Relaxed point defects in Ga2AlTlAs4 (I-4)

Each is one defect in a periodic cell, named by the atoms that it adds and removes. Nearby atoms may have rearranged, and its site needn't be the most stable one. Unless it was free, the lattice is the bulk crystal's, which may come from another functional.

One As vacancy (Al6As23Ga12Tl6, charge +3), relaxed in r2SCAN:
47
Lattice="2.9072 -8.7217 -5.7894 2.9072 8.7217 -5.7894 8.7217 -2.9072 5.7894" pbc="T T T"
Ga 5.803 -2.909 -8.702
As 4.474 -4.27 -7.169
As 7.212 -1.561 -7.192
As 4.433 1.578 -7.185
Al 5.445 -0.318 -6.117
Al 5.801 -5.829 -5.808
Ga 8.69 -2.924 -5.757
Ga 2.919 2.882 -5.742
As 4.258 -7.191 -4.464
As 10.024 -1.3 -4.457
As 4.284 4.482 -4.471
As 7.374 -4.507 -4.44
As 13.183 -4.449 -4.432
As 4.205 -1.424 -4.387
Tl 5.849 -2.948 -2.96
Tl 5.801 -8.689 -2.946
Ga 2.939 -5.86 -2.938
Ga 8.762 -5.825 -2.922
Tl 11.588 -2.929 -2.941
Ga 2.868 -0.005 -2.92
Ga 9.005 -0.285 -2.55
Tl 5.583 3.165 -2.608
As 10.063 -10.254 -1.355
As 7.374 -7.184 -1.401
As 4.234 -4.455 -1.383
As 10.076 -4.466 -1.368
As 1.548 -1.346 -1.366
As 4.251 1.289 -1.358
As 7.313 -1.416 -1.322
As 10.145 1.407 -1.316
As 7.431 4.514 -1.327
Ga 6.117 -5.457 -0.292
Al 8.733 -8.696 0.003
Ga 11.61 -5.863 -0.034
Al 2.937 -2.858 -0.014
Al 8.762 -2.919 0.024
Ga 5.833 0.011 0.045
Al 8.717 2.898 0.037
As 10.29 -7.395 1.361
As 7.232 -4.241 1.447
As 4.459 -1.534 1.371
As 10.271 -1.536 1.379
As 7.201 1.531 1.377
Tl 8.813 -5.851 2.89
Ga 5.819 -2.853 2.879
Tl 8.729 -0.009 2.925
Ga 8.698 -2.91 5.763

One As vacancy (Al6As23Ga12Tl6, charge -3), relaxed in r2SCAN:
47
Lattice="2.9072 -8.7217 -5.7894 2.9072 8.7217 -5.7894 8.7217 -2.9072 5.7894" pbc="T T T"
Ga 5.862 -2.898 -8.66
As 4.433 1.605 -7.179
As 4.452 -4.229 -7.125
As 7.147 -1.481 -7.096
Ga 8.747 -2.946 -5.865
Ga 2.935 -2.801 -5.76
Al 5.818 5.724 -5.772
Al 5.811 -5.791 -5.748
Al 6.011 0.345 -5.728
Ga 2.946 2.973 -5.733
Ga 8.359 2.075 -5.543
As 9.991 -1.266 -4.496
As 4.263 -7.159 -4.386
As 7.339 -4.403 -4.385
As 13.176 -4.441 -4.394
As 4.37 -1.239 -4.422
As 4.379 4.376 -4.28
Tl 6.093 2.217 -3.28
Ga 8.669 0.492 -3.115
Tl 5.866 -8.761 -2.892
Ga 8.708 -5.796 -2.885
Ga 2.902 -5.732 -2.887
Tl 11.578 -2.794 -2.929
Ga 8.723 5.69 -2.932
Ga 2.936 0.014 -2.849
Tl 5.777 -2.869 -2.747
As 7.276 4.308 -1.489
As 10.108 -10.355 -1.396
As 7.407 -7.212 -1.365
As 10.064 -4.381 -1.366
As 1.585 -1.402 -1.355
As 7.429 -1.179 -1.444
As 4.251 1.416 -1.325
As 10.13 1.418 -1.319
As 4.325 -4.589 -1.239
Al 8.769 -8.764 -0.066
Al 8.635 -2.866 -0.007
Ga 0.043 -0.023 0.013
Ga 5.792 0.019 -0.006
Al 8.726 2.96 -0.018
As 7.022 -4.393 1.207
As 10.267 -7.322 1.334
As 4.479 -1.591 1.347
As 10.262 -1.554 1.373
As 7.18 1.581 1.378
Tl 8.669 -5.718 2.836
Tl 8.726 0.013 2.908

One As vacancy (Al6As23Ga12Tl6, charge +1), loosely relaxed in r2SCAN:
47
Lattice="2.9072 -8.7217 -5.7894 2.9072 8.7217 -5.7894 8.7217 -2.9072 5.7894" pbc="T T T"
Ga 5.832 -2.973 -8.676
As 7.168 -1.541 -7.156
As 4.416 1.6 -7.181
As 4.438 -4.269 -7.143
Al 5.525 -0.183 -5.971
Al 5.857 -5.824 -5.862
Ga 8.691 -2.985 -5.841
Ga 14.499 -2.904 -5.77
Al 11.617 0.033 -5.76
Ga 2.95 2.965 -5.688
Al 5.766 5.831 -5.719
As 4.278 -7.153 -4.475
As 9.967 -1.303 -4.477
As 7.349 -4.477 -4.421
As 13.186 -4.482 -4.41
As 4.196 -1.377 -4.346
As 4.418 4.346 -4.299
Tl 6.374 2.288 -3.417
Tl 5.773 -8.701 -2.934
Ga 2.94 -5.836 -2.926
Ga 8.732 -5.805 -2.904
Tl 5.85 -2.907 -2.913
Tl 11.577 -2.904 -2.939
Ga 2.912 0.058 -2.8
Ga 8.635 5.828 -2.819
Ga 8.84 -0.13 -2.667
As 4.386 1.465 -1.477
As 7.253 4.339 -1.482
As 7.348 -7.17 -1.376
As 4.219 -4.424 -1.359
As 10.031 -10.262 -1.324
As 10.057 -4.433 -1.349
As 7.305 -1.36 -1.289
As 1.541 -1.332 -1.322
As 10.103 1.406 -1.306
Ga 6.078 -5.453 -0.236
Ga 11.604 -5.824 -0.008
Al 8.763 -2.867 0.046
Ga 5.731 0.072 0.018
Al 8.659 2.96 -0.004
As 10.262 -7.357 1.39
As 4.443 -1.529 1.384
As 10.294 -1.521 1.412
As 7.168 1.551 1.387
As 7.212 -4.182 1.465
Tl 8.763 -5.809 2.935
Tl 8.688 -0.008 2.92

One As vacancy (Al6As23Ga12Tl6, charge -1), loosely relaxed in r2SCAN:
47
Lattice="2.9072 -8.7217 -5.7894 2.9072 8.7217 -5.7894 8.7217 -2.9072 5.7894" pbc="T T T"
Ga 5.836 0.001 -11.525
Ga 5.801 -2.904 -8.647
As 4.41 1.566 -7.179
As 4.427 -4.26 -7.129
As 7.127 -1.472 -7.098
Ga 8.705 -3.006 -5.911
Al 5.84 -5.808 -5.808
Ga 2.934 3.01 -5.779
Al 5.562 -0.068 -5.745
Al 5.847 5.787 -5.721
Ga 8.797 2.665 -5.342
As 9.995 -1.334 -4.555
As 4.299 -7.15 -4.401
As 13.151 -4.465 -4.439
As 7.344 -4.443 -4.399
As 4.185 -1.461 -4.301
As 4.358 4.409 -4.331
Tl 5.979 2.074 -3.711
Ga 8.769 0.329 -3.147
Tl 11.557 -2.868 -2.956
Tl 5.862 -8.688 -2.852
Ga 8.711 -5.801 -2.883
Ga 2.977 -5.796 -2.829
Ga 2.911 0.038 -2.819
Ga 8.7 5.773 -2.847
Tl 5.849 -2.96 -2.72
As 7.208 4.258 -1.611
As 7.418 -1.153 -1.495
As 10.111 -10.304 -1.351
As 10.063 -4.414 -1.357
As 10.095 1.443 -1.394
As 4.341 1.457 -1.437
As 7.395 -7.151 -1.282
As 1.602 -1.342 -1.289
As 4.346 -4.591 -1.152
Al 8.748 -2.769 -0.065
Al 8.648 2.96 -0.071
Al 8.768 -8.746 -0.015
Ga 11.566 -5.841 0.03
Ga 5.791 0.059 -0.028
As 10.249 -7.378 1.439
As 7.235 -4.145 1.352
As 4.493 -1.524 1.388
As 10.318 -1.505 1.354
As 7.172 1.573 1.382
Tl 8.759 -5.688 2.915
Tl 8.717 -0.004 2.881

One As vacancy (Al6As23Ga12Tl6, charge -2, atomic moments summing to 0.5 μB), relaxed in r2SCAN:
47
Lattice="2.9072 -8.7217 -5.7894 2.9072 8.7217 -5.7894 8.7217 -2.9072 5.7894" pbc="T T T"
Ga 5.838 -0.005 -11.531
Ga 5.839 -2.914 -8.66
As 4.405 1.582 -7.202
As 4.44 -4.254 -7.132
As 7.118 -1.47 -7.095
Ga 8.721 -2.972 -5.9
Al 5.839 -5.813 -5.798
Ga 2.956 2.999 -5.756
Al 5.618 0.022 -5.746
Al 5.836 5.768 -5.727
Ga 8.724 2.605 -5.422
As 9.947 -1.266 -4.528
As 4.293 -7.152 -4.397
As 13.156 -4.455 -4.415
As 7.346 -4.429 -4.41
As 4.203 -1.417 -4.343
As 4.409 4.355 -4.296
Tl 6.11 1.987 -3.613
Ga 8.654 0.416 -3.096
Tl 11.536 -2.82 -2.967
Ga 2.955 -5.771 -2.855
Ga 8.726 -5.801 -2.914
Ga 8.706 5.752 -2.861
Tl 5.86 -8.7 -2.842
Ga 2.916 0.026 -2.815
Tl 5.831 -2.924 -2.746
As 7.225 4.269 -1.575
As 10.103 -10.31 -1.354
As 10.063 -4.406 -1.373
As 7.418 -1.195 -1.444
As 4.329 1.445 -1.413
As 10.108 1.419 -1.354
As 7.423 -7.145 -1.329
As 1.591 -1.363 -1.295
As 4.333 -4.554 -1.213
Al 8.684 2.965 -0.061
Al 8.748 -8.742 -0.029
Ga 11.575 -5.817 0.017
Al 8.729 -2.805 -0.032
Ga 5.781 0.032 -0.017
As 7.206 -4.199 1.334
As 10.246 -7.37 1.402
As 4.479 -1.544 1.394
As 10.311 -1.52 1.369
As 7.187 1.569 1.361
Tl 8.732 -5.717 2.91
Tl 8.719 0.002 2.889

One As vacancy (Al6As23Ga12Tl6, charge -4, atomic moments summing to 0.5 μB), relaxed in r2SCAN:
47
Lattice="2.9072 -8.7217 -5.7894 2.9072 8.7217 -5.7894 8.7217 -2.9072 5.7894" pbc="T T T"
Ga 5.851 -2.88 -8.68
Tl 8.781 -0.035 -8.646
As 4.459 -4.228 -7.126
As 7.141 -1.496 -7.094
As 4.495 1.56 -7.111
Ga 8.757 -2.95 -5.865
Al 5.826 -5.806 -5.759
Ga 2.951 3.004 -5.782
Al 5.801 5.757 -5.784
Ga 2.924 -2.825 -5.742
Al 6.116 0.304 -5.609
Ga 8.293 2.137 -5.47
As 10.026 -1.315 -4.487
As 4.272 -7.159 -4.381
As 7.34 -4.409 -4.384
As 13.157 -4.443 -4.413
As 4.361 -1.247 -4.436
As 4.337 4.43 -4.317
Tl 6.13 2.348 -3.332
Ga 8.532 0.382 -3.236
Ga 2.891 -5.756 -2.862
Ga 8.706 -5.81 -2.88
Tl 11.617 -2.791 -2.892
Ga 2.95 0.028 -2.864
Ga 8.732 5.713 -2.929
Tl 5.752 -2.869 -2.755
As 7.288 4.325 -1.488
As 10.113 -10.326 -1.399
As 10.071 -4.398 -1.361
As 1.575 -1.375 -1.37
As 7.431 -1.234 -1.427
As 10.049 1.346 -1.39
As 4.288 1.435 -1.36
As 7.387 -7.18 -1.325
As 4.304 -4.563 -1.243
Al 8.751 -8.764 -0.058
Al 8.732 2.941 -0.05
Al 8.657 -2.877 0.021
Ga 0.038 -0.014 0.015
Ga 5.805 0.013 -0.028
As 7.063 -4.365 1.24
As 4.475 -1.574 1.344
As 10.257 -7.348 1.354
As 10.29 -1.533 1.355
As 7.184 1.58 1.366
Tl 8.645 -5.757 2.869
Tl 8.743 0.018 2.892

One Ga vacancy (Al6As24Ga11Tl6, charge -3), relaxed in r2SCAN:
47
Lattice="2.9072 -8.7217 -5.7894 2.9072 8.7217 -5.7894 8.7217 -2.9072 5.7894" pbc="T T T"
Ga 5.816 -2.885 -8.686
As 7.174 -1.499 -7.158
As 4.651 1.742 -7.221
As 4.465 -4.245 -7.138
Al 5.757 -5.888 -5.765
Ga 8.708 -2.875 -5.77
Al 5.742 0.043 -5.808
Ga 2.979 2.835 -5.803
As 7.313 -4.444 -4.433
As 13.192 -4.409 -4.426
As 4.272 -1.405 -4.43
As 10.132 -1.347 -4.419
As 7.376 1.34 -4.429
As 4.273 4.476 -4.416
As 4.097 -7.013 -4.346
Tl 5.729 -8.601 -3.017
Ga 8.686 -5.792 -2.905
Ga 2.909 -0.055 -2.91
Ga 8.748 0 -2.898
Tl 5.828 2.901 -2.903
Tl 5.682 -3.023 -2.769
Tl 11.758 -2.794 -2.765
As 4.07 -4.677 -1.467
As 7.323 -7.158 -1.382
As 10.073 -4.421 -1.394
As 1.561 -1.421 -1.38
As 7.36 -1.373 -1.385
As 4.263 1.344 -1.378
As 10.117 1.355 -1.351
As 7.374 4.472 -1.351
As 10.062 -10.271 -1.336
Al 2.986 -2.982 -0.053
Al 8.755 -8.622 0.011
Ga 11.524 -5.858 0.026
Ga 5.751 -5.738 -0.036
Al 8.704 -2.915 0.005
Ga 0.111 0.047 0.007
Ga 5.816 -0.021 -0.003
Al 8.757 2.917 0.006
As 10.433 -7.538 1.431
As 7.187 -4.289 1.39
As 4.434 -1.553 1.373
As 10.26 -1.559 1.378
As 7.175 1.56 1.367
Tl 8.832 -5.937 2.779
Ga 5.832 -2.896 2.883
Tl 8.724 -0.003 2.928

One Ga vacancy (Al6As24Ga11Tl6, charge -2, atomic moments summing to 0.6 μB), relaxed in r2SCAN:
47
Lattice="2.9072 -8.7217 -5.7894 2.9072 8.7217 -5.7894 8.7217 -2.9072 5.7894" pbc="T T T"
Ga 5.832 -2.867 -8.71
As 4.485 -4.234 -7.183
As 4.647 1.752 -7.227
As 7.159 -1.493 -7.147
Al 5.779 -5.836 -5.795
Ga 8.713 -2.873 -5.771
Al 5.739 0.06 -5.8
Ga 2.981 2.822 -5.791
As 4.085 -6.989 -4.426
As 7.321 -4.43 -4.426
As 13.177 -4.403 -4.422
As 4.286 -1.401 -4.42
As 10.12 -1.361 -4.402
As 7.379 1.336 -4.42
As 4.272 4.471 -4.421
Tl 5.701 -8.583 -2.958
Ga 8.699 -5.792 -2.908
Ga 2.911 -0.052 -2.908
Ga 8.739 -0.01 -2.884
Tl 5.819 2.898 -2.904
Tl 5.691 -3.024 -2.759
Tl 11.755 -2.799 -2.741
As 4.076 -4.673 -1.461
As 10.055 -10.281 -1.378
As 7.33 -7.14 -1.37
As 10.075 -4.438 -1.376
As 1.58 -1.405 -1.356
As 7.359 -1.385 -1.37
As 4.26 1.341 -1.371
As 7.362 4.465 -1.355
As 10.115 1.334 -1.338
Al 8.728 -8.693 -0.017
Ga 11.601 -5.844 -0.004
Ga 5.747 -5.741 -0.017
Al 2.988 -2.985 -0.035
Al 8.71 -2.924 0.021
Ga 0.047 0.035 -0.016
Ga 5.817 -0.015 0.001
Al 8.755 2.924 0
As 10.425 -7.534 1.34
As 7.199 -4.314 1.401
As 10.262 -1.564 1.386
As 4.421 -1.53 1.381
As 7.178 1.564 1.361
Tl 8.852 -5.952 2.858
Ga 5.814 -2.915 2.881
Tl 8.724 0.003 2.91

One Al vacancy (Al5As24Ga12Tl6, charge -3), relaxed in r2SCAN:
47
Lattice="2.9072 -8.7217 -5.7894 2.9072 8.7217 -5.7894 8.7217 -2.9072 5.7894" pbc="T T T"
Ga 5.808 -0.008 -11.535
Ga 5.923 -2.882 -8.62
Tl 8.627 -0.112 -8.567
Ga 5.723 2.879 -8.628
As 4.462 -4.246 -7.129
As 7.026 -1.465 -6.964
As 4.602 1.478 -6.984
Ga 8.675 -2.902 -5.883
Ga 2.964 2.911 -5.891
Al 5.813 -5.84 -5.786
Al 11.589 -0.012 -5.784
Al 5.823 5.793 -5.785
Ga 2.92 -2.858 -5.707
Ga 8.696 2.865 -5.716
As 4.353 -1.225 -4.587
As 7.271 1.201 -4.619
As 4.263 -7.174 -4.375
As 7.346 -4.452 -4.425
As 13.179 -4.46 -4.352
As 10.067 -1.402 -4.428
As 4.275 4.442 -4.414
Tl 5.693 -2.838 -2.982
Ga 2.94 -0.077 -2.971
Ga 8.695 0.079 -2.993
Tl 5.933 2.812 -3.018
Ga 8.706 -5.805 -2.898
Tl 11.63 2.905 -2.881
Tl 11.719 -2.778 -2.792
As 10.075 -10.272 -1.358
As 7.351 -7.174 -1.372
As 4.278 -4.467 -1.365
As 10.094 -4.448 -1.38
As 1.557 -1.347 -1.351
As 7.369 -1.35 -1.429
As 4.263 1.362 -1.413
As 10.047 1.371 -1.362
As 7.371 4.429 -1.383
Al 8.732 -2.879 -0.042
Ga 5.819 0 -0.041
Al 8.741 2.937 0.018
As 7.2 -4.243 1.35
As 10.292 -1.533 1.333
As 10.248 -7.377 1.354
As 4.45 -1.529 1.369
As 7.177 1.554 1.368
Ga 5.814 -2.916 2.88
Tl 8.759 0 2.901

One Al vacancy (Al5As24Ga12Tl6, charge -2, atomic moments summing to 0.6 μB), relaxed in r2SCAN:
47
Lattice="2.9072 -8.7217 -5.7894 2.9072 8.7217 -5.7894 8.7217 -2.9072 5.7894" pbc="T T T"
Ga 5.82 -0.002 -11.544
Ga 5.899 -2.877 -8.618
Tl 8.64 -0.103 -8.579
Ga 5.763 2.885 -8.631
As 4.462 -4.247 -7.135
As 7.039 -1.462 -6.984
As 4.571 1.497 -7.021
Al 5.822 -5.834 -5.797
Ga 8.681 -2.9 -5.848
Al 11.598 -0.011 -5.784
Ga 2.939 2.907 -5.834
Al 5.822 5.793 -5.786
Ga 2.931 -2.864 -5.7
Ga 8.701 2.863 -5.712
As 4.37 -1.204 -4.624
As 7.262 1.192 -4.647
As 4.278 -7.172 -4.389
As 13.181 -4.458 -4.372
As 7.346 -4.448 -4.426
As 10.06 -1.382 -4.422
As 4.277 4.445 -4.406
Tl 5.694 -2.829 -2.989
Ga 2.955 -0.084 -2.967
Ga 8.673 0.077 -2.965
Tl 5.933 2.803 -3.01
Ga 8.707 -5.809 -2.889
Tl 11.635 2.912 -2.877
Ga 8.719 5.805 -2.904
Tl 11.702 -2.812 -2.796
As 10.076 -10.277 -1.358
As 7.351 -7.174 -1.371
As 4.292 -4.459 -1.366
As 10.092 -4.457 -1.374
As 7.359 -1.357 -1.424
As 1.565 -1.346 -1.356
As 4.268 1.359 -1.417
As 10.056 1.37 -1.369
As 7.361 4.43 -1.387
Al 8.728 -2.886 -0.038
Ga 5.812 -0.002 -0.036
Al 8.733 2.932 0.023
As 10.282 -1.543 1.347
As 10.249 -7.377 1.363
As 7.196 -4.246 1.352
As 4.451 -1.536 1.367
As 7.17 1.552 1.364
Tl 8.744 0.005 2.909

One Tl vacancy (Al6As24Ga12Tl5, charge -3), relaxed in r2SCAN:
47
Lattice="2.9072 -8.7217 -5.7894 2.9072 8.7217 -5.7894 8.7217 -2.9072 5.7894" pbc="T T T"
Ga 5.884 -2.968 -8.779
Tl 8.726 -0.056 -8.678
Ga 5.824 2.898 -8.679
As 4.493 -4.263 -7.161
As 7.142 -1.569 -7.139
As 4.469 1.561 -7.116
Al 5.886 -5.898 -5.87
Ga 8.8 -2.99 -5.898
Ga 2.934 -2.904 -5.791
Al 11.63 -0.019 -5.8
Ga 2.909 8.704 -5.792
Al 5.91 0.063 -5.715
Ga 8.651 2.809 -5.712
Ga 2.97 3.029 -5.725
Al 5.726 5.751 -5.707
As 4.284 -7.173 -4.432
As 7.357 -4.461 -4.448
As 13.155 -4.482 -4.445
As 10.059 -1.369 -4.444
As 4.279 -1.33 -4.412
As 7.172 1.553 -4.22
As 4.454 4.272 -4.224
Ga 8.644 0.061 -2.987
Ga 8.723 -5.825 -2.925
Tl 5.823 -2.915 -2.873
Tl 11.66 -2.877 -2.906
Tl 11.605 2.918 -2.859
Ga 2.987 0.083 -2.828
Ga 8.638 5.716 -2.845
As 4.464 1.551 -1.556
As 7.147 4.24 -1.597
As 10.067 -10.299 -1.386
As 7.367 -7.173 -1.365
As 10.08 -4.449 -1.37
As 1.586 -1.353 -1.365
As 7.37 -1.327 -1.358
As 10.041 1.34 -1.364
As 4.253 -4.46 -1.333
Ga 5.714 0.064 -0.069
Al 8.641 2.979 -0.107
Al 8.719 -2.891 0.006
As 4.468 -1.58 1.345
As 7.178 1.544 1.335
As 10.266 -7.362 1.369
As 7.159 -4.268 1.355
As 10.304 -1.544 1.357
Tl 8.731 0.001 2.885

One interstitial As atom (Al6As25Ga12Tl6, charge +1), loosely relaxed in r2SCAN:
49
Lattice="2.9072 -8.7217 -5.7894 2.9072 8.7217 -5.7894 8.7217 -2.9072 5.7894" pbc="T T T"
Ga 5.793 -3.01 -8.769
Tl 8.714 -0.071 -8.667
As 4.542 1.51 -7.279
As 7.14 -1.624 -7.171
As 4.767 -3.98 -6.752
Ga 3.012 2.876 -5.984
Ga 8.746 -2.934 -5.829
Al 5.824 -0.01 -5.83
Al 11.546 -0.035 -5.75
Ga 2.904 8.598 -5.761
Ga 2.912 -2.744 -5.664
Al 5.96 -5.826 -5.644
As 4.314 -7.238 -4.469
As 7.375 1.371 -4.497
As 4.276 4.426 -4.525
As 13.138 -4.528 -4.428
As 10.033 -1.384 -4.399
As 7.503 -4.48 -4.337
As 4.229 -1.194 -4.346
Ga 2.966 -5.841 -3.001
Tl 5.802 -2.9 -2.967
Tl 5.85 2.932 -2.976
Ga 8.83 -5.899 -2.85
Tl 11.639 -2.914 -2.939
Ga 8.689 0.019 -2.95
Ga 2.789 0.147 -2.868
Tl 11.691 -8.637 -1.685
As 4.266 -4.461 -1.453
As 7.321 -1.339 -1.457
As 10.106 1.354 -1.466
As 7.401 4.512 -1.474
As 7.377 -7.22 -1.395
As 10.133 -4.466 -1.379
As 1.504 -1.366 -1.449
As 4.241 1.457 -1.421
As 9.914 -10.446 -1.248
Al 8.731 2.926 -0.152
Ga 5.82 -5.812 -0.091
Al 2.891 -2.911 -0.105
Al 8.653 -2.921 -0.149
Ga 5.716 -0.043 -0.148
As 10.241 -1.523 1.142
As 7.087 1.561 1.133
As 10.321 -7.408 1.264
As 7.19 -4.277 1.265
As 4.415 -1.549 1.276
As 9.329 0.704 1.617
Ga 5.825 -2.899 2.71
Tl 8.728 -5.876 2.766

One interstitial As atom (Al6As25Ga12Tl6, charge +3), loosely relaxed in r2SCAN:
49
Lattice="2.9072 -8.7217 -5.7894 2.9072 8.7217 -5.7894 8.7217 -2.9072 5.7894" pbc="T T T"
Ga 5.902 -3.053 -8.633
As 7.37 -1.7 -7.242
As 4.473 -4.319 -7.15
As 4.565 1.577 -7.087
Al 5.94 -0.257 -5.98
Al 5.813 -5.816 -5.758
Ga 2.924 -2.958 -5.811
Ga 8.839 -2.83 -5.642
As 7.386 1.273 -4.607
As 7.444 -4.485 -4.452
As 4.319 -1.41 -4.502
As 4.921 1.852 -4.453
As 4.308 4.348 -4.54
As 4.319 -7.211 -4.389
As 13.35 -4.478 -4.334
As 10.157 -1.265 -4.306
Tl 5.902 -2.909 -2.971
Ga 2.879 -0.09 -3.02
Tl 5.916 -8.715 -2.905
Ga 8.751 -5.854 -2.909
Ga 3.002 -5.791 -2.905
Ga 8.667 0.028 -2.853
Tl 11.648 -3 -2.844
Tl 5.91 3.149 -2.059
As 10.022 1.495 -1.464
As 7.415 -7.195 -1.35
As 10.088 -4.515 -1.356
As 4.363 -4.428 -1.439
As 1.586 -1.383 -1.376
As 7.369 -1.374 -1.388
As 4.188 1.257 -1.372
As 10.13 -10.286 -1.346
As 7.701 4.726 -1.173
Ga 5.856 -5.783 -0.083
Al 3.006 -2.934 -0.076
Al 8.725 -2.934 -0.062
Ga 11.407 0.057 -0.135
Al 8.778 -8.723 0.01
Ga 0.073 -0.006 0
Ga 5.862 -0.032 -0.012
Al 8.842 2.929 0.126
As 7.215 -4.287 1.322
As 4.485 -1.552 1.333
As 10.234 -1.567 1.319
As 10.326 -7.396 1.373
As 7.205 1.541 1.352
Tl 8.802 -5.794 2.822
Ga 5.952 -2.835 2.772
Tl 8.737 -0.013 2.893

One interstitial As atom (Al6As25Ga12Tl6, charge -1), loosely relaxed in r2SCAN:
49
Lattice="2.9072 -8.7217 -5.7894 2.9072 8.7217 -5.7894 8.7217 -2.9072 5.7894" pbc="T T T"
Ga 5.867 -2.884 -8.643
Tl 8.756 0.034 -8.579
Ga 5.846 2.963 -8.583
As 7.225 -1.564 -7.059
As 4.497 1.555 -7.101
As 4.605 -4.173 -6.966
Ga 8.875 -2.943 -5.807
Ga 2.942 2.931 -5.765
Al 5.794 5.819 -5.779
Ga 3.006 -8.636 -5.716
Al 5.883 -5.821 -5.719
Ga 2.943 -2.809 -5.702
Al 5.812 -0.005 -5.716
Al 11.633 0.022 -5.685
Ga 8.653 2.977 -5.72
As 8.009 -5.09 -4.757
As 13.312 -4.366 -4.398
As 7.375 1.369 -4.368
As 4.272 4.477 -4.393
As 4.329 -7.099 -4.322
As 4.339 -1.378 -4.319
As 10.091 -1.364 -4.338
As 10.872 -6.695 -3.619
Tl 6.053 -3.369 -3.318
Ga 2.803 -0.054 -3.047
Tl 11.682 -2.915 -2.853
Tl 11.642 2.916 -2.856
Ga 8.677 -0.019 -2.814
Tl 5.845 2.933 -2.834
Ga 8.884 -5.789 -2.549
As 7.216 -1.496 -1.528
As 4.032 1.363 -1.548
As 7.531 4.574 -1.461
As 1.552 -1.316 -1.353
As 10.097 -10.236 -1.273
As 4.306 -4.36 -1.342
As 10.106 1.35 -1.335
As 7.36 -7.133 -1.22
As 10.104 -4.259 -1.164
Ga 5.501 -0.222 -0.338
Al 8.603 -2.749 0.024
Al 8.857 3.01 -0.013
As 6.678 1.801 0.171
As 10.22 -1.498 1.34
As 10.312 -7.332 1.415
As 7.204 -4.23 1.39
As 4.399 -1.518 1.381
Ga 5.909 -2.777 2.826
Tl 8.99 -0.129 3.198

One interstitial As atom (Al6As25Ga12Tl6, charge -3), loosely relaxed in r2SCAN:
49
Lattice="2.9072 -8.7217 -5.7894 2.9072 8.7217 -5.7894 8.7217 -2.9072 5.7894" pbc="T T T"
Ga 5.81 -2.887 -8.657
As 4.605 1.637 -7.287
As 4.464 -4.098 -7.075
As 7.215 -1.526 -7.149
Al 5.851 -5.71 -5.823
Ga 8.787 -2.898 -5.785
Ga 14.416 -2.896 -5.795
Al 5.857 0.071 -5.835
Ga 3.071 2.899 -5.76
Al 11.607 0.055 -5.734
As 4.299 -7.139 -4.503
As 4.183 -1.16 -4.467
As 7.419 1.444 -4.455
As 7.555 -4.597 -4.436
As 13.137 -4.448 -4.367
As 10.081 -1.316 -4.371
As 4.311 4.505 -4.384
Tl 5.756 -2.969 -3.319
Ga 2.993 -5.728 -3.017
Tl 5.827 -8.672 -2.912
Ga 8.633 -0.02 -2.882
Tl 11.395 2.74 -2.893
Tl 5.839 2.901 -2.877
Ga 8.82 -5.888 -2.798
Tl 11.613 -2.891 -2.801
Ga 2.758 0.09 -2.717
As 7.119 -1.39 -1.596
As 4.281 -4.353 -1.441
As 1.411 -1.422 -1.361
As 4.251 1.408 -1.367
As 7.413 4.506 -1.418
As 9.958 -10.188 -1.325
As 7.335 -7.126 -1.309
As 9.93 -4.334 -1.325
As 9.955 1.2 -1.146
Ga 5.77 0.023 -0.12
Ga 5.824 -5.633 -0.023
Ga 11.583 -5.64 -0.043
Al 2.889 -2.869 -0.044
Al 8.579 -2.497 0.035
Al 8.653 2.954 0.045
As 10.971 -2.167 0.786
As 8.92 -0.212 1.082
As 10.308 -7.269 1.315
As 7.225 -4.108 1.336
As 4.443 -1.506 1.319
As 7.088 1.542 1.288
Ga 5.833 -2.822 2.849
Tl 9.598 -0.784 3.586

One interstitial As atom (Al6As25Ga12Tl6, charge +2, atomic moments summing to 0.6 μB), loosely relaxed in r2SCAN:
49
Lattice="2.9072 -8.7217 -5.7894 2.9072 8.7217 -5.7894 8.7217 -2.9072 5.7894" pbc="T T T"
Ga 5.935 -3.071 -8.658
As 7.306 -1.667 -7.228
As 4.492 1.568 -7.151
As 4.5 -4.325 -7.144
Al 5.884 -0.164 -5.978
Ga 2.947 -2.926 -5.826
Al 5.776 -5.823 -5.683
Ga 8.793 -2.839 -5.688
As 7.446 1.311 -4.672
As 4.291 4.422 -4.642
As 4.33 -1.379 -4.498
As 4.27 -7.225 -4.364
As 7.435 -4.481 -4.432
As 13.344 -4.523 -4.355
As 5.115 2.098 -4.387
As 10.113 -1.282 -4.345
Tl 5.878 -2.901 -2.96
Ga 2.956 0.007 -3.03
Tl 5.891 -8.726 -2.894
Ga 2.934 -5.816 -2.909
Ga 8.789 -5.836 -2.915
Tl 11.688 -2.956 -2.906
Ga 8.659 0.056 -2.889
Tl 5.879 2.929 -1.907
As 4.338 -4.448 -1.456
As 10.03 1.48 -1.486
As 7.439 -7.187 -1.391
As 10.125 -4.475 -1.388
As 7.372 -1.357 -1.395
As 1.616 -1.34 -1.428
As 10.104 -10.321 -1.332
As 7.626 4.636 -1.169
As 4.104 1.157 -1.148
Ga 11.447 0.036 -0.177
Ga 5.905 -5.76 -0.123
Al 3.013 -2.895 -0.12
Al 8.758 -2.908 -0.067
Al 8.757 -8.73 0.003
Ga 0.07 -0.043 -0.006
Ga 5.872 -0.102 0.079
Al 8.844 2.893 0.111
As 10.327 -7.383 1.334
As 7.236 -4.271 1.305
As 10.255 -1.53 1.316
As 4.476 -1.61 1.389
As 7.23 1.515 1.376
Tl 8.815 -5.79 2.817
Ga 5.921 -2.918 2.819
Tl 8.742 -0.048 2.94
